Relaxed structures from a DFT study of the reaction SiCl2(g) + Cl* → SiCl3* (insertion in a surface bond) at a surface Si atom on Cl-covered Si0.75Ge0.25(001)-2×1, strained to the lattice of Si (−1.0%)

They can include metastable forms and reference structures, such as a clean host or a free molecule. Learned potentials proposed many of the starting structures, and made any amorphous part.

A slab (Cl18Ge27H32Si86), relaxed in r2SCAN+rVV10 with the first 64 atoms held:
163
Lattice="15.3748 0 0 0 15.3748 0 0 0 27.5" pbc="T T F"
H 1.922 0.796 6.033
H 5.766 0.796 6.033
H 9.609 0.796 6.033
H 13.453 0.758 6
H 1.922 3.047 6.033
H 5.766 3.047 6.033
H 9.609 3.047 6.033
H 13.453 3.085 6
H 1.922 4.64 6.033
H 5.766 4.64 6.033
H 9.609 4.602 6
H 13.453 4.602 6
H 1.922 6.891 6.033
H 5.766 6.891 6.033
H 9.609 6.929 6
H 13.453 6.929 6
H 1.922 8.446 6
H 5.766 8.483 6.033
H 9.609 8.483 6.033
H 13.453 8.483 6.033
H 5.766 10.735 6.033
H 9.609 10.735 6.033
H 13.453 10.735 6.033
H 1.922 10.773 6
H 1.922 12.327 6.033
H 5.766 12.327 6.033
H 9.609 12.327 6.033
H 13.453 12.327 6.033
H 1.922 14.579 6.033
H 5.766 14.579 6.033
H 9.609 14.579 6.033
H 13.453 14.579 6.033
Si 1.922 1.922 7.009
Si 5.766 1.922 7.009
Si 9.609 1.922 7.009
Ge 13.453 1.922 7.009
Si 1.922 5.766 7.009
Si 5.766 5.766 7.009
Ge 9.609 5.766 7.009
Ge 13.453 5.766 7.009
Ge 1.922 9.609 7.009
Si 5.766 9.609 7.009
Si 9.609 9.609 7.009
Si 13.453 9.609 7.009
Si 1.922 13.453 7.009
Si 5.766 13.453 7.009
Si 9.609 13.453 7.009
Si 13.453 13.453 7.009
Si 0 1.922 8.391
Ge 3.844 1.922 8.391
Si 7.687 1.922 8.391
Si 11.531 1.922 8.391
Ge 0 5.766 8.391
Si 3.844 5.766 8.391
Si 7.687 5.766 8.391
Si 11.531 5.766 8.391
Si 0 9.609 8.391
Si 3.844 9.609 8.391
Si 7.687 9.609 8.391
Si 11.531 9.609 8.391
Ge 0 13.453 8.391
Ge 3.844 13.453 8.391
Si 7.687 13.453 8.391
Si 11.531 13.453 8.391
Si 7.637 3.847 9.739
Si 11.575 3.843 9.74
Si 7.685 11.529 9.741
Si 11.543 11.531 9.742
Si 7.663 0 9.759
Ge 11.561 -0.002 9.794
Si 15.349 0.025 9.78
Si 15.347 3.818 9.775
Si 3.855 3.868 9.77
Si 0.007 7.713 9.763
Si 3.861 7.69 9.751
Ge 7.656 7.686 9.792
Ge 11.545 7.688 9.78
Si 3.852 11.508 9.764
Si 15.372 11.505 9.766
Ge 3.869 15.371 9.843
Si 1.882 0.007 11.116
Si 1.912 3.845 11.068
Ge 9.605 3.844 11.068
Si 1.931 7.69 11.068
Si 9.609 7.694 11.128
Si 1.926 11.522 11.074
Si 9.613 11.531 11.055
Si 9.578 15.37 11.092
Si 13.485 0.009 11.237
Si 5.756 3.849 11.17
Si 13.447 3.809 11.192
Si 5.724 7.688 11.199
Ge 13.497 7.712 11.241
Ge 13.456 11.533 11.213
Ge 5.775 11.551 11.204
Si 5.81 15.352 11.235
Si 1.905 1.941 12.413
Si 9.606 1.902 12.428
Si 1.903 5.765 12.398
Si 9.623 5.778 12.441
Si 1.922 9.603 12.409
Si 9.628 9.629 12.416
Si 1.92 13.443 12.413
Si 9.594 13.442 12.394
Ge 5.741 1.933 12.618
Si 13.424 1.922 12.619
Ge 5.725 5.762 12.621
Si 13.489 13.476 12.624
Ge 13.464 5.722 12.66
Ge 5.771 9.584 12.663
Si 13.461 9.627 12.68
Si 5.792 13.47 12.656
Ge 0.055 1.944 13.938
Si 11.436 1.919 13.895
Si 3.716 1.967 13.893
Si 0.121 5.763 13.928
Si 3.702 5.764 13.901
Si 11.433 5.766 13.929
Si 0.102 9.608 13.906
Si 3.727 9.565 13.912
Si 7.821 9.624 13.917
Si 11.449 9.612 13.911
Si 0.095 13.44 13.905
Si 7.798 13.431 13.909
Si 3.769 13.457 13.873
Ge 11.461 13.454 13.902
Ge 7.771 1.881 13.961
Ge 7.774 5.808 13.953
Ge 3.116 0.011 15.122
Si 10.828 0.018 15.142
Si 3.14 3.859 15.142
Si 0.704 7.693 15.134
Si 3.118 7.669 15.14
Si 10.849 7.697 15.14
Si 0.667 11.526 15.139
Ge 3.12 11.526 15.128
Si 8.409 11.531 15.14
Si 10.823 11.512 15.145
Si 0.664 15.35 15.15
Ge 8.456 3.843 15.215
Si 10.904 3.838 15.153
Si 0.734 3.873 15.179
Si 8.441 7.744 15.16
Si 8.419 15.314 15.17
Cl 11.688 3.826 17.049
Cl 3.919 3.856 17.041
Cl 3.887 0.014 17.14
Cl 11.552 0.02 17.067
Cl 0.056 3.885 17.119
Cl 3.849 7.66 17.06
Cl 11.575 7.715 17.065
Cl 15.358 7.699 17.06
Cl 7.715 7.776 17.093
Cl 7.699 11.529 17.067
Cl 11.519 11.525 17.078
Cl 15.321 11.519 17.06
Cl 7.734 15.296 17.103
Cl 15.346 15.335 17.08
Cl 3.877 11.536 17.151
Cl 7.738 3.847 17.253
Si 9.204 6.316 19.593
Cl 7.234 6.053 20.238
Cl 9.611 8.237 20.311
